Relaxed crystal structures

La5Si3O (I4/mcm), relaxed in r2SCAN:
{"group": "I4/mcm", "cell": {"a": 8.111, "c": 14.288}, "sites": [["La", "4c", 0, 0, 0], ["La", "16l", 0.1638, 0.6638, 0.1479], ["Si", "4a", 0, 0, 0.25], ["Si", "8h", 0.3828, 0.8828, 0], ["O", "4b", 0, 0.5, 0.25]]}

LaFeSi (P4/nmm), relaxed in revTPSS:
{"group": "P4/nmm", "origin": 2, "cell": {"a": 4.054, "c": 7.08}, "sites": [["La", "2c", 0.25, 0.25, 0.3102], ["Fe", "2a", 0.75, 0.25, 0], ["Si", "2c", 0.25, 0.25, 0.8449]]}

La2TcFeSi2 (P-4m2), relaxed in r2SCAN:
{"group": "P-4m2", "cell": {"a": 4.115, "c": 7.515}, "sites": [["La", "2g", 0, 0.5, 0.3252], ["Tc", "1a", 0, 0, 0], ["Fe", "1b", 0.5, 0.5, 0], ["Si", "2g", 0, 0.5, 0.824]]}

La4Fe3IrSi4 (P-4m2), relaxed in r2SCAN:
{"group": "P-4m2", "cell": {"a": 4.144, "c": 14.371}, "sites": [["La", "2g", 0, 0.5, 0.1535], ["La", "2g", 0, 0.5, 0.6598], ["Fe", "1a", 0, 0, 0], ["Fe", "1b", 0.5, 0.5, 0], ["Fe", "1c", 0.5, 0.5, 0.5], ["Ir", "1d", 0, 0, 0.5], ["Si", "2g", 0, 0.5, 0.4165], ["Si", "2g", 0, 0.5, 0.9203]]}

La2FeRhSi2 (P-4m2), relaxed in r2SCAN:
{"group": "P-4m2", "cell": {"a": 4.243, "c": 7.005}, "sites": [["La", "2g", 0, 0.5, 0.318], ["Fe", "1a", 0, 0, 0], ["Rh", "1b", 0.5, 0.5, 0], ["Si", "2g", 0, 0.5, 0.8294]]}

La2GdSi2 (P4/mbm), relaxed in r2SCAN:
{"group": "P4/mbm", "cell": {"a": 7.768, "c": 4.511}, "sites": [["La", "4g", 0.1779, 0.6779, 0], ["Gd", "2b", 0, 0, 0.5], ["Si", "4h", 0.3886, 0.8886, 0.5]]}
